Relaxed structures from a DFT study of these cases:
- MoCl5 adsorbed on a full inhibitor layer of CF3C2H4SH (bound by CF3C2H4SH + NH2* → C3H4SF3* + NH3; 3.4 per nm²) on amorphous Si3N4 with 4.3 NH2 and 4.3 NH per nm²
- the reaction N-H* + MoCl5 → N-MoCl4* + HCl at a full inhibitor layer of CF3C2H4SH (bound by CF3C2H4SH + NH2* → C3H4SF3* + NH3; 3.4 per nm²) on amorphous Si3N4 with 4.3 NH2 and 4.3 NH per nm²
- the reaction [C3H4F3S]* + MoCl5 → Cl* + [C3H4F3S]MoCl4 at a full inhibitor layer of CF3C2H4SH (bound by CF3C2H4SH + NH2* → C3H4SF3* + NH3; 3.4 per nm²) on amorphous Si3N4 with 4.3 NH2 and 4.3 NH per nm²
- MoCl5 adsorbed on a full inhibitor layer of CF3C2H4SH (bound by CF3C2H4SH + NH2* → C3H4SF3* + NH3; 3.4 per nm²), less one molecule per cell, on amorphous Si3N4 with 4.3 NH2 and 4.3 NH per nm²
- the reaction N-H* + MoCl5 → N-MoCl4* + HCl at a full inhibitor layer of CF3C2H4SH (bound by CF3C2H4SH + NH2* → C3H4SF3* + NH3; 3.4 per nm²), less one molecule per cell, on amorphous Si3N4 with 4.3 NH2 and 4.3 NH per nm²
- the reaction [C3H4F3S]* + MoCl5 → Cl* + [C3H4F3S]MoCl4 at a full inhibitor layer of CF3C2H4SH (bound by CF3C2H4SH + NH2* → C3H4SF3* + NH3; 3.4 per nm²), less one molecule per cell, on amorphous Si3N4 with 4.3 NH2 and 4.3 NH per nm²

They can include metastable forms and reference structures, such as a clean host or a free molecule. Learned potentials proposed many of the starting structures, and made any amorphous part.

A slab (C9Cl5F9H34MoN43S3Si31, net moment 1.2 μB), relaxed in r2SCAN+rVV10 with the first 39 atoms held:
135
Lattice="10.7284 0 0 0.5929 10.8538 0 0 0 27.5" pbc="T T F"
H 2.188 4.547 6
H 5.754 2.33 6.18
H 10.494 4.261 6.169
H 3.997 7.335 6.398
H 6.981 8.052 6.417
H 3.483 2.948 6.589
H 6.258 10.457 6.727
H 5.228 4.859 6.786
Si 1.007 4.577 6.898
H 1.956 8.568 7.009
H 10.335 1.802 7.178
N 3.734 6.919 7.282
Si 5.192 1.868 7.478
N 3.711 2.662 7.536
N 8.811 6.255 7.483
H 2.967 10.382 7.474
N 5.474 0.144 7.553
H 8.732 0.884 7.605
H 11.187 8.916 7.608
N 0.959 6.191 7.706
Si 7.428 7.49 7.714
N 8.138 0.096 7.828
Si 4.791 5.75 7.882
Si 2.231 7.385 7.867
N 10.335 8.554 8.019
N 1.193 3.546 8.275
Si 10.277 6.88 8.401
N 3.258 10.443 8.433
Si 10.619 2.415 8.501
N 6.178 6.616 8.522
Si 6.697 0.455 8.707
N 6.376 2.136 8.839
Si 2.889 3.427 8.774
Si 9.291 9.658 8.783
Si 8.696 4.95 8.914
N 7.897 8.588 8.904
N 9.094 3.269 8.985
N 3.942 4.813 9.137
N 2.371 7.853 9.543
Si 2.258 0.797 9.614
N 0.537 1.138 9.561
Si 3.482 9.26 9.635
Si 7.499 3.028 9.842
N 9.799 5.956 9.78
N 7.273 4.742 9.892
N 3.069 2.265 10.002
N 4.983 8.646 10.038
Si 6.646 8.916 10.043
Si 6.42 6.2 10.218
N 7.101 10.53 10.342
N 9.645 10.523 10.317
Si 3.923 5.092 10.825
N 3.42 10.561 10.806
Si 10.523 0.274 10.904
Si 1.962 7.068 11.102
N 7.042 7.585 11.093
N 5.003 6.29 11.229
N 2.296 5.339 11.277
Si 10.031 5.765 11.442
N 7.794 2.468 11.463
Si 8.421 10.338 11.515
Si 3.656 2.45 11.626
N 4.629 3.795 11.61
Si 4.701 7.936 11.647
N 0.957 9.698 11.633
N 11.095 7.078 11.702
N 10.508 4.127 11.821
N 3.031 7.985 12.148
N 4.739 1.265 12.227
N 10.496 1.373 12.27
Si 9.43 2.769 12.292
Si 4.38 10.705 12.253
Si 1.431 4.248 12.359
Si 10.628 8.573 12.42
N 8.947 8.854 12.359
H 5.104 3.999 12.49
N 8.752 6.044 12.543
Si 6.454 1.772 12.555
N 2.213 2.704 12.589
Si 7.9 7.505 12.554
N 5.272 9.273 12.629
N 7.389 0.39 12.892
Si 2.131 9.344 12.853
H 8.486 5.269 13.138
Si 1.276 1.378 13.257
N 2.94 10.818 13.308
H 5.346 9.153 13.638
H 7.856 10.692 13.732
N 6.191 2.91 13.805
N 9.05 3.196 13.925
N 0.862 8.736 13.873
H 7.002 3.388 14.171
S 1.272 5.158 14.308
H 9.802 3.686 14.404
S 6.741 7.452 14.376
H 8.752 2.435 14.526
H 5.557 2.633 14.542
H 3.428 4.108 14.5
H 1.017 7.929 14.467
H 3.536 5.87 14.711
C 2.964 4.976 14.971
H 7.652 5.281 14.973
H 9.713 6.632 15.095
S 0.712 1.718 15.314
C 7.605 6.26 15.451
H 2.703 0.406 15.621
Cl 5.344 0.076 15.732
C 8.984 6.711 15.903
H 1.127 9.816 15.915
F 3.446 8.732 15.998
Cl 9.11 10.848 16.034
H 8.967 7.746 16.249
C 1.852 0.64 16.254
H 6.936 6.171 16.305
F 5.15 4.063 16.514
C 2.885 4.786 16.479
H 2.447 3.815 16.718
F 9.539 4.552 16.721
C 1.747 10.218 16.717
H 2.27 5.557 16.945
C 9.479 5.864 17.046
H 2.2 1.228 17.105
C 4.24 4.87 17.121
F 4.747 6.122 17.061
C 2.731 9.144 17.077
F 10.716 6.234 17.431
Mo 7.444 10.693 17.539
F 2.113 8.047 17.56
H 1.109 10.4 17.584
Cl 6.646 8.64 17.881
F 3.621 9.54 18.007
F 8.684 5.957 18.128
F 4.211 4.518 18.415
Cl 5.969 1.618 18.536
Cl 9.013 10.4 19.201

A slab (C9Cl5F9H34MoN43S3Si31, net moment 1 μB), relaxed in r2SCAN+rVV10 with the first 39 atoms held:
135
Lattice="10.7284 0 0 0.5929 10.8538 0 0 0 27.5" pbc="T T F"
H 2.188 4.547 6
H 5.754 2.33 6.18
H 10.494 4.261 6.169
H 3.997 7.335 6.398
H 6.981 8.052 6.417
H 3.483 2.948 6.589
H 6.258 10.457 6.727
H 5.228 4.859 6.786
Si 1.007 4.577 6.898
H 1.956 8.568 7.009
H 10.335 1.802 7.178
N 3.734 6.919 7.282
Si 5.192 1.868 7.478
N 3.711 2.662 7.536
N 8.811 6.255 7.483
H 2.967 10.382 7.474
N 5.474 0.144 7.553
H 8.732 0.884 7.605
H 11.187 8.916 7.608
N 0.959 6.191 7.706
Si 7.428 7.49 7.714
N 8.138 0.096 7.828
Si 4.791 5.75 7.882
Si 2.231 7.385 7.867
N 10.335 8.554 8.019
N 1.193 3.546 8.275
Si 10.277 6.88 8.401
N 3.258 10.443 8.433
Si 10.619 2.415 8.501
N 6.178 6.616 8.522
Si 6.697 0.455 8.707
N 6.376 2.136 8.839
Si 2.889 3.427 8.774
Si 9.291 9.658 8.783
Si 8.696 4.95 8.914
N 7.897 8.588 8.904
N 9.094 3.269 8.985
N 3.942 4.813 9.137
N 2.371 7.853 9.543
Si 2.271 0.802 9.618
N 0.549 1.143 9.557
Si 3.484 9.263 9.633
Si 7.49 3.03 9.846
N 9.803 5.953 9.775
N 7.272 4.741 9.891
N 3.08 2.279 10.016
N 4.979 8.633 10.005
Si 6.636 8.923 10.035
Si 6.422 6.2 10.212
N 7.107 10.533 10.341
N 9.654 10.525 10.307
Si 3.923 5.094 10.823
N 3.439 10.569 10.805
Si 10.533 0.273 10.894
Si 1.97 7.077 11.102
N 7.025 7.593 11.091
N 5.007 6.285 11.235
N 2.311 5.345 11.313
Si 10.044 5.76 11.435
N 7.76 2.474 11.479
Si 8.436 10.318 11.5
Si 3.653 2.459 11.647
N 4.65 3.804 11.643
Si 4.71 7.945 11.619
N 0.973 9.695 11.614
N 11.104 7.08 11.689
N 10.515 4.119 11.807
N 3.042 7.998 12.141
N 4.745 1.276 12.238
N 10.495 1.375 12.253
Si 9.433 2.771 12.282
N 8.967 8.842 12.337
Si 4.381 10.707 12.266
Si 1.425 4.258 12.384
Si 10.645 8.573 12.409
H 5.003 4.152 12.525
N 8.74 6.029 12.496
Si 7.914 7.501 12.528
Si 6.459 1.713 12.567
N 2.221 2.718 12.616
N 5.279 9.281 12.585
Si 2.139 9.359 12.849
N 7.405 0.352 12.882
H 8.52 5.309 13.173
Si 1.268 1.382 13.257
N 2.939 10.832 13.306
H 5.633 9.177 13.531
H 8.011 10.705 13.76
N 9.025 3.191 13.903
N 0.863 8.778 13.864
N 6.269 2.633 14.089
H 5.334 3.02 14.196
H 6.959 3.385 14.153
S 1.113 5.169 14.313
H 3.163 6.416 14.276
H 9.728 3.743 14.385
S 6.864 7.424 14.393
H 8.802 2.41 14.514
H 0.956 8.051 14.56
H 3.435 4.742 14.835
C 2.779 5.612 14.909
H 9.135 7.953 15.016
S 0.652 1.703 15.293
Cl 5.167 0.004 15.43
H 8.737 6.263 15.398
C 8.371 7.291 15.431
H 1.929 10.321 15.84
H 2.681 0.619 15.985
Cl 8.277 0.56 16.034
C 1.62 0.458 16.196
F 4.103 7.925 16.196
Mo 6.306 1.78 16.363
C 2.668 6.054 16.364
H 1.85 6.765 16.512
Cl 4.198 2.808 16.553
F 5.03 6.002 16.584
Cl 7.393 3.764 16.667
C 3.924 6.74 16.831
C 8.068 7.708 16.861
H 7.69 8.732 16.901
H 2.485 5.198 17.015
F 10.3 8.438 17.163
H 7.332 7.048 17.325
C 1.33 0.619 17.679
F 9.84 6.4 17.734
C 9.328 7.652 17.685
H 0.259 0.556 17.885
H 1.699 1.577 18.049
F 3.905 6.989 18.144
F 2.105 9.166 18.16
F 3.925 10.34 18.256
Cl 6.248 1.134 18.517
C 2.595 10.385 18.476
F 9.124 8.052 18.944
F 2.413 10.556 19.794

A slab (C9F9H34N43S3Si31), relaxed in r2SCAN+rVV10 with the first 39 atoms held:
129
Lattice="10.7284 0 0 0.5929 10.8538 0 0 0 25" pbc="T T F"
H 2.188 4.547 6
H 5.754 2.33 6.18
H 10.494 4.261 6.169
H 3.997 7.335 6.398
H 6.981 8.052 6.418
H 3.483 2.948 6.589
H 6.258 10.457 6.727
H 5.228 4.859 6.786
Si 1.007 4.577 6.898
H 1.956 8.568 7.009
H 10.335 1.802 7.179
N 3.734 6.919 7.282
Si 5.192 1.868 7.478
N 3.711 2.662 7.536
N 8.811 6.255 7.483
H 2.967 10.382 7.474
N 5.474 0.144 7.553
H 8.732 0.884 7.606
H 11.187 8.916 7.608
N 0.959 6.191 7.706
Si 7.428 7.49 7.714
N 8.138 0.096 7.828
Si 4.791 5.75 7.882
Si 2.231 7.385 7.867
N 10.335 8.554 8.019
N 1.193 3.546 8.275
Si 10.277 6.88 8.401
N 3.258 10.443 8.433
Si 10.619 2.415 8.501
N 6.178 6.616 8.522
Si 6.697 0.455 8.707
N 6.376 2.136 8.839
Si 2.889 3.427 8.774
Si 9.291 9.658 8.783
Si 8.696 4.95 8.914
N 7.897 8.588 8.904
N 9.094 3.269 8.985
N 3.942 4.813 9.137
N 2.371 7.853 9.543
Si 2.262 0.797 9.614
N 0.541 1.14 9.559
Si 3.484 9.261 9.631
Si 7.499 3.027 9.844
N 9.799 5.958 9.78
N 7.275 4.74 9.896
N 3.074 2.265 10.003
N 4.981 8.636 10.017
Si 6.64 8.921 10.038
Si 6.421 6.197 10.214
N 7.101 10.533 10.343
N 9.645 10.531 10.314
Si 3.923 5.089 10.826
N 3.427 10.562 10.802
Si 10.526 0.276 10.899
Si 1.964 7.065 11.1
N 7.032 7.589 11.096
N 5.008 6.284 11.238
N 2.296 5.336 11.281
Si 10.033 5.761 11.44
N 7.79 2.462 11.468
Si 8.424 10.347 11.51
Si 3.652 2.447 11.631
N 4.627 3.792 11.615
Si 4.7 7.938 11.622
N 0.965 9.693 11.613
N 11.101 7.071 11.713
N 10.508 4.124 11.815
N 3.036 7.985 12.14
N 4.737 1.267 12.248
N 10.491 1.368 12.27
Si 9.431 2.768 12.294
Si 4.378 10.704 12.251
Si 1.427 4.243 12.359
Si 10.64 8.576 12.413
N 8.96 8.863 12.351
H 5.101 4.005 12.492
N 8.744 6.043 12.522
Si 7.916 7.515 12.533
Si 6.453 1.776 12.565
N 2.203 2.698 12.585
N 5.275 9.274 12.598
Si 2.137 9.348 12.837
N 7.386 0.386 12.903
H 8.493 5.301 13.166
Si 1.273 1.37 13.26
N 2.944 10.815 13.304
H 5.548 9.153 13.569
H 7.867 10.668 13.729
N 6.201 2.891 13.832
N 9.057 3.207 13.926
N 0.867 8.762 13.868
H 6.981 3.421 14.196
S 1.292 5.13 14.332
H 9.829 3.689 14.383
H 8.776 2.442 14.529
H 5.491 2.706 14.525
S 6.922 7.485 14.457
H 1.003 7.98 14.498
H 3.691 5.313 14.553
H 3.113 3.634 14.715
C 2.928 4.67 14.999
H 9.133 8.223 15.088
S 0.754 1.662 15.333
H 8.972 6.465 15.253
C 8.477 7.42 15.432
H 1.881 10.2 15.707
H 2.709 0.381 15.966
C 1.64 0.278 16.145
C 2.924 4.798 16.514
F 5.287 4.98 16.651
F 4.438 2.989 16.762
H 2.798 5.834 16.839
H 2.114 4.202 16.942
C 8.173 7.592 16.912
C 4.215 4.288 17.096
H 7.582 8.491 17.094
H 7.623 6.737 17.309
F 10.132 8.847 17.335
F 10.287 6.691 17.502
C 1.332 0.309 17.633
C 9.452 7.734 17.696
H 0.263 0.188 17.817
F 2.331 8.832 17.846
H 1.655 1.245 18.093
F 3.981 10.17 18.269
F 4.227 4.352 18.434
C 2.637 10.047 18.352
F 9.222 7.823 19.014
F 2.323 10.022 19.658

A slab (C9F9H34N43S3Si31), relaxed in r2SCAN+rVV10 with the first 39 atoms held:
129
Lattice="10.7284 0 0 0.5929 10.8538 0 0 0 25" pbc="T T F"
H 2.188 4.547 6
H 5.754 2.33 6.18
H 10.494 4.261 6.169
H 3.997 7.335 6.398
H 6.981 8.052 6.418
H 3.483 2.948 6.589
H 6.258 10.457 6.727
H 5.228 4.859 6.786
Si 1.007 4.577 6.898
H 1.956 8.568 7.009
H 10.335 1.802 7.179
N 3.734 6.919 7.282
Si 5.192 1.868 7.478
N 3.711 2.662 7.536
N 8.811 6.255 7.483
H 2.967 10.382 7.474
N 5.474 0.144 7.553
H 8.732 0.884 7.606
H 11.187 8.916 7.608
N 0.959 6.191 7.706
Si 7.428 7.49 7.714
N 8.138 0.096 7.828
Si 4.791 5.75 7.882
Si 2.231 7.385 7.867
N 10.335 8.554 8.019
N 1.193 3.546 8.275
Si 10.277 6.88 8.401
N 3.258 10.443 8.433
Si 10.619 2.415 8.501
N 6.178 6.616 8.522
Si 6.697 0.455 8.707
N 6.376 2.136 8.839
Si 2.889 3.427 8.774
Si 9.291 9.658 8.783
Si 8.696 4.95 8.914
N 7.897 8.588 8.904
N 9.094 3.269 8.985
N 3.942 4.813 9.137
N 2.371 7.853 9.543
Si 2.258 0.797 9.614
N 0.538 1.147 9.569
Si 3.484 9.261 9.633
Si 7.499 3.026 9.847
N 9.799 5.955 9.782
N 7.277 4.74 9.9
N 3.077 2.262 9.997
N 4.982 8.645 10.033
Si 6.643 8.916 10.04
Si 6.42 6.198 10.215
N 7.1 10.529 10.344
N 9.643 10.54 10.319
Si 3.927 5.091 10.823
N 3.419 10.562 10.802
Si 10.525 0.283 10.912
Si 1.961 7.065 11.096
N 7.039 7.585 11.093
N 5.005 6.287 11.232
N 2.299 5.337 11.279
Si 10.027 5.762 11.446
N 7.791 2.457 11.471
Si 8.421 10.343 11.512
Si 3.664 2.449 11.617
N 4.644 3.791 11.599
Si 4.698 7.937 11.633
N 0.956 9.69 11.606
N 11.096 7.073 11.701
N 10.501 4.121 11.825
N 3.03 7.98 12.143
N 4.738 1.26 12.231
Si 4.371 10.703 12.25
N 10.504 1.367 12.301
Si 9.429 2.763 12.307
Si 1.429 4.245 12.347
Si 10.63 8.573 12.404
N 8.95 8.856 12.354
H 5.115 4.005 12.475
Si 7.9 7.509 12.548
Si 6.45 1.766 12.561
N 2.223 2.714 12.573
N 8.751 6.048 12.551
N 5.263 9.27 12.628
Si 2.132 9.349 12.824
N 7.389 0.383 12.908
H 8.485 5.277 13.154
Si 1.31 1.394 13.268
N 2.929 10.812 13.295
H 5.307 9.131 13.635
H 7.821 10.644 13.713
N 6.172 2.871 13.832
N 9.013 3.209 13.931
N 0.866 8.755 13.856
H 6.932 3.41 14.22
S 1.255 5.125 14.31
H 9.815 3.594 14.426
H 3.517 4.303 14.411
S 6.74 7.465 14.375
H 8.685 2.431 14.494
H 5.439 2.677 14.498
H 1.024 7.975 14.483
H 3.456 6.07 14.584
C 2.989 5.131 14.889
H 9.822 6.985 14.891
H 7.915 5.534 15.27
S 1.022 1.857 15.355
H 1.33 10.287 15.434
C 7.812 6.58 15.56
F 4.001 0.198 15.693
C 9.172 7.238 15.73
F 3.639 9.098 15.657
H 9.084 8.324 15.781
C 0.91 0.214 16.173
F 5.313 4.411 16.382
C 3.001 4.963 16.402
C 3.912 10.166 16.447
H 7.24 6.614 16.488
H 2.667 3.96 16.672
H 10.741 0.273 16.79
H 2.335 5.682 16.884
F 4.779 6.458 16.86
C 4.369 5.178 16.985
C 9.874 6.791 16.98
F 10.011 5.453 17.052
F 11.122 7.32 17.051
C 2.673 10.731 17.092
F 4.773 9.73 17.39
H 2.391 0.742 17.681
H 2.345 9.96 17.795
F 9.226 7.178 18.096
F 4.406 4.88 18.295

A slab (C9F9H34N43S3Si31), relaxed in r2SCAN+rVV10 with the first 39 atoms held:
129
Lattice="10.7284 0 0 0.5929 10.8538 0 0 0 25" pbc="T T F"
H 2.188 4.547 6
H 5.754 2.33 6.18
H 10.494 4.261 6.169
H 3.997 7.335 6.398
H 6.981 8.052 6.418
H 3.483 2.948 6.589
H 6.258 10.457 6.727
H 5.228 4.859 6.786
Si 1.007 4.577 6.898
H 1.956 8.568 7.009
H 10.335 1.802 7.179
N 3.734 6.919 7.282
Si 5.192 1.868 7.478
N 3.711 2.662 7.536
N 8.811 6.255 7.483
H 2.967 10.382 7.474
N 5.474 0.144 7.553
H 8.732 0.884 7.606
H 11.187 8.916 7.608
N 0.959 6.191 7.706
Si 7.428 7.49 7.714
N 8.138 0.096 7.828
Si 4.791 5.75 7.882
Si 2.231 7.385 7.867
N 10.335 8.554 8.019
N 1.193 3.546 8.275
Si 10.277 6.88 8.401
N 3.258 10.443 8.433
Si 10.619 2.415 8.501
N 6.178 6.616 8.522
Si 6.697 0.455 8.707
N 6.376 2.136 8.839
Si 2.889 3.427 8.774
Si 9.291 9.658 8.783
Si 8.696 4.95 8.914
N 7.897 8.588 8.904
N 9.094 3.269 8.985
N 3.942 4.813 9.137
N 2.371 7.853 9.543
Si 2.261 0.798 9.613
N 0.54 1.136 9.552
Si 3.485 9.261 9.63
Si 7.5 3.027 9.842
N 9.798 5.959 9.779
N 7.275 4.74 9.897
N 3.066 2.269 10.01
N 4.983 8.638 10.018
Si 6.642 8.92 10.041
Si 6.422 6.198 10.215
N 7.1 10.534 10.344
N 9.643 10.531 10.314
Si 3.925 5.089 10.827
N 3.427 10.563 10.8
Si 10.527 0.274 10.891
Si 1.969 7.065 11.101
N 7.037 7.588 11.098
N 5.008 6.285 11.236
N 2.3 5.335 11.288
Si 10.039 5.759 11.437
N 7.793 2.458 11.463
Si 8.424 10.347 11.512
Si 3.65 2.452 11.638
N 4.63 3.792 11.614
Si 4.704 7.94 11.623
N 0.968 9.693 11.603
N 11.106 7.07 11.711
N 10.516 4.122 11.808
N 3.039 7.988 12.141
Si 4.38 10.704 12.246
N 4.736 1.269 12.254
N 10.493 1.37 12.257
Si 9.435 2.77 12.287
Si 1.43 4.249 12.374
Si 10.644 8.577 12.406
N 8.964 8.863 12.352
H 5.112 4.004 12.487
N 8.756 6.044 12.527
Si 7.922 7.513 12.538
Si 6.458 1.778 12.56
N 2.213 2.708 12.616
N 5.277 9.277 12.6
Si 2.137 9.352 12.833
N 7.386 0.386 12.906
H 8.502 5.303 13.169
Si 1.261 1.369 13.254
N 2.942 10.822 13.297
H 5.505 9.157 13.583
H 7.837 10.663 13.726
N 6.211 2.911 13.812
N 9.064 3.199 13.919
N 0.868 8.769 13.859
H 6.999 3.443 14.156
S 1.2 5.17 14.325
H 9.825 3.694 14.381
S 6.853 7.456 14.412
H 8.763 2.445 14.525
H 5.541 2.709 14.538
H 0.995 8 14.505
H 3.288 4.017 14.645
H 3.942 6.403 14.891
H 3.558 1.378 15.08
H 9.015 6.627 15.139
H 9.318 9.12 15.143
S 0.657 1.607 15.31
C 2.679 4.674 15.268
C 8.254 7.272 15.581
C 3.47 5.89 15.732
F 4.864 9.821 15.832
H 2.421 10.418 15.777
C 8.84 8.619 15.988
C 3.305 1.118 16.11
H 2.32 4.093 16.118
C 1.884 0.571 16.185
F 5.434 4.628 16.17
H 2.821 6.604 16.247
F 5.587 0.593 16.396
H 7.83 6.755 16.443
H 8.064 9.274 16.39
C 4.329 0.112 16.554
H 3.428 2.007 16.731
C 4.549 5.504 16.707
F 10.884 7.624 16.687
F 5.258 6.569 17.125
C 9.89 8.471 17.058
H 1.531 0.543 17.217
F 10.47 9.648 17.35
F 4.046 4.908 17.808
F 4.789 10.617 17.843
F 9.381 7.979 18.204

A slab (C9Cl4F9H33MoN43S3Si31, net moment 1 μB), relaxed in r2SCAN+rVV10 with the first 39 atoms held:
133
Lattice="10.7284 0 0 0.5929 10.8538 0 0 0 27.5" pbc="T T F"
H 2.188 4.547 6
H 5.754 2.33 6.18
H 10.494 4.261 6.169
H 3.997 7.335 6.398
H 6.981 8.052 6.417
H 3.483 2.948 6.589
H 6.258 10.457 6.727
H 5.228 4.859 6.786
Si 1.007 4.577 6.898
H 1.956 8.568 7.009
H 10.335 1.802 7.178
N 3.734 6.919 7.282
Si 5.192 1.868 7.478
N 3.711 2.662 7.536
N 8.811 6.255 7.483
H 2.967 10.382 7.474
N 5.474 0.144 7.553
H 8.732 0.884 7.605
H 11.187 8.916 7.608
N 0.959 6.191 7.706
Si 7.428 7.49 7.714
N 8.138 0.096 7.828
Si 4.791 5.75 7.882
Si 2.231 7.385 7.867
N 10.335 8.554 8.019
N 1.193 3.546 8.275
Si 10.277 6.88 8.401
N 3.258 10.443 8.433
Si 10.619 2.415 8.501
N 6.178 6.616 8.522
Si 6.697 0.455 8.707
N 6.376 2.136 8.839
Si 2.889 3.427 8.774
Si 9.291 9.658 8.783
Si 8.696 4.95 8.914
N 7.897 8.588 8.904
N 9.094 3.269 8.985
N 3.942 4.813 9.137
N 2.371 7.853 9.543
Si 2.268 0.802 9.618
N 0.548 1.146 9.558
Si 3.482 9.264 9.634
Si 7.493 3.029 9.841
N 9.799 5.953 9.776
N 7.272 4.739 9.892
N 3.079 2.277 10.012
N 4.979 8.637 10.008
Si 6.637 8.922 10.035
Si 6.422 6.199 10.213
N 7.106 10.533 10.339
N 9.652 10.54 10.306
Si 3.929 5.086 10.829
N 3.43 10.566 10.806
Si 10.533 0.284 10.899
Si 1.969 7.07 11.096
N 7.027 7.591 11.089
N 5.008 6.284 11.235
N 2.313 5.341 11.314
Si 10.04 5.759 11.435
N 7.762 2.461 11.471
Si 8.435 10.333 11.498
Si 3.643 2.453 11.646
Si 4.705 7.942 11.617
N 0.972 9.698 11.603
N 4.643 3.797 11.661
N 11.102 7.081 11.677
N 10.513 4.116 11.801
N 3.036 7.993 12.135
N 4.739 1.264 12.213
N 10.491 1.372 12.266
Si 9.435 2.769 12.288
N 8.966 8.854 12.324
Si 4.373 10.701 12.266
Si 1.424 4.249 12.378
Si 10.642 8.576 12.386
Si 6.44 1.716 12.53
N 8.738 6.036 12.5
Si 7.916 7.512 12.523
N 2.211 2.708 12.612
H 4.941 4.102 12.582
N 5.275 9.274 12.589
Si 2.135 9.355 12.839
N 7.394 0.361 12.894
H 8.551 5.333 13.204
Si 1.269 1.378 13.29
N 2.935 10.82 13.311
H 5.554 9.161 13.56
H 7.859 10.642 13.718
N 0.853 8.764 13.848
N 9.033 3.234 13.9
H 6.924 3.557 13.929
N 6.304 2.738 13.978
H 3.048 6.536 14.139
S 1.098 5.155 14.306
H 9.764 3.757 14.373
S 6.898 7.493 14.408
H 8.773 2.482 14.529
H 0.954 8.001 14.503
H 3.443 4.982 14.913
C 2.714 5.791 14.864
H 9.2 7.97 14.951
Cl 5.126 0.193 15.347
S 0.692 1.708 15.327
H 8.747 6.322 15.442
C 8.422 7.363 15.419
F 3.733 8.357 15.652
H 1.632 10.209 15.683
Mo 5.95 2.329 15.797
C 1.369 0.246 16.213
H 2.459 0.283 16.197
C 2.502 6.419 16.239
H 1.563 6.977 16.279
Cl 6.857 4.38 16.39
Cl 3.915 2.957 16.511
C 3.587 7.396 16.601
Cl 7.792 1.317 16.688
F 4.785 6.805 16.747
C 8.157 7.877 16.824
H 7.813 8.914 16.806
H 2.452 5.66 17.022
F 10.415 8.555 17.062
H 7.404 7.275 17.335
C 0.83 0.195 17.636
C 9.42 7.827 17.641
H 10.483 0.378 17.664
F 9.898 6.573 17.766
F 3.311 8.033 17.753
H 1.594 10.047 18.037
F 1.321 2.439 18.276
C 1.483 1.14 18.607
F 2.813 0.923 18.698
F 9.245 8.319 18.874
F 0.973 0.985 19.843

A slab (C9F9H34N43S3Si31), relaxed in r2SCAN+rVV10 with the first 39 atoms held:
129
Lattice="10.7284 0 0 0.5929 10.8538 0 0 0 25" pbc="T T F"
H 2.188 4.547 6
H 5.754 2.33 6.18
H 10.494 4.261 6.169
H 3.997 7.335 6.398
H 6.981 8.052 6.418
H 3.483 2.948 6.589
H 6.258 10.457 6.727
H 5.228 4.859 6.786
Si 1.007 4.577 6.898
H 1.956 8.568 7.009
H 10.335 1.802 7.179
N 3.734 6.919 7.282
Si 5.192 1.868 7.478
N 3.711 2.662 7.536
N 8.811 6.255 7.483
H 2.967 10.382 7.474
N 5.474 0.144 7.553
H 8.732 0.884 7.606
H 11.187 8.916 7.608
N 0.959 6.191 7.706
Si 7.428 7.49 7.714
N 8.138 0.096 7.828
Si 4.791 5.75 7.882
Si 2.231 7.385 7.867
N 10.335 8.554 8.019
N 1.193 3.546 8.275
Si 10.277 6.88 8.401
N 3.258 10.443 8.433
Si 10.619 2.415 8.501
N 6.178 6.616 8.522
Si 6.697 0.455 8.707
N 6.376 2.136 8.839
Si 2.889 3.427 8.774
Si 9.291 9.658 8.783
Si 8.696 4.95 8.914
N 7.897 8.588 8.904
N 9.094 3.269 8.985
N 3.942 4.813 9.137
N 2.371 7.853 9.543
Si 2.261 0.798 9.613
N 0.54 1.138 9.556
Si 3.484 9.262 9.631
Si 7.499 3.027 9.844
N 9.798 5.959 9.781
N 7.276 4.74 9.898
N 3.073 2.265 10.003
N 4.982 8.64 10.021
Si 6.642 8.919 10.042
Si 6.421 6.198 10.215
N 7.1 10.533 10.345
N 9.644 10.528 10.315
Si 3.923 5.09 10.826
N 3.424 10.563 10.801
Si 10.526 0.275 10.896
Si 1.963 7.066 11.1
N 7.039 7.586 11.097
N 5.007 6.286 11.235
N 2.294 5.336 11.276
Si 10.034 5.763 11.442
N 7.791 2.462 11.467
Si 8.423 10.346 11.512
Si 3.651 2.448 11.63
N 4.626 3.794 11.616
Si 4.697 7.939 11.624
N 0.965 9.693 11.611
N 11.101 7.074 11.711
N 10.507 4.125 11.814
N 3.033 7.986 12.142
N 4.739 1.267 12.245
Si 4.379 10.704 12.247
N 10.491 1.368 12.265
Si 9.433 2.767 12.292
Si 1.427 4.245 12.359
Si 10.64 8.577 12.412
N 8.958 8.864 12.362
H 5.099 4.008 12.493
N 8.756 6.049 12.539
Si 7.914 7.514 12.543
Si 6.455 1.778 12.564
N 2.203 2.698 12.586
N 5.277 9.274 12.6
Si 2.135 9.35 12.839
N 7.39 0.389 12.904
H 8.479 5.293 13.155
Si 1.269 1.367 13.256
N 2.946 10.817 13.301
H 5.492 9.147 13.585
H 7.864 10.667 13.727
N 6.201 2.892 13.832
N 9.063 3.198 13.927
N 0.865 8.767 13.867
H 6.985 3.414 14.199
S 1.296 5.142 14.326
H 9.827 3.691 14.385
S 6.826 7.433 14.418
H 8.785 2.432 14.53
H 5.496 2.7 14.528
H 0.999 7.993 14.507
H 3.163 3.684 14.62
H 3.682 5.387 14.628
C 2.932 4.682 14.994
H 8.958 6.522 15.134
H 9.31 9.012 15.216
S 0.717 1.632 15.323
C 8.211 7.172 15.591
H 2.821 0.543 15.829
H 2.05 10.265 15.87
C 8.829 8.488 16.046
C 1.794 0.406 16.158
H 7.769 6.638 16.434
C 2.893 4.666 16.514
H 8.068 9.142 16.477
F 4.354 2.804 16.649
F 5.257 4.775 16.694
F 10.889 7.485 16.673
H 2.067 4.041 16.862
H 2.768 5.667 16.933
C 4.161 4.084 17.074
C 9.882 8.281 17.101
F 10.438 9.452 17.471
C 1.682 0.594 17.662
H 0.652 0.486 18.004
H 2.047 1.575 17.972
F 2.727 9.157 18.084
F 4.413 10.517 18.081
F 9.385 7.708 18.212
F 4.154 4.048 18.413
C 3.1 10.418 18.389
F 2.996 10.551 19.722
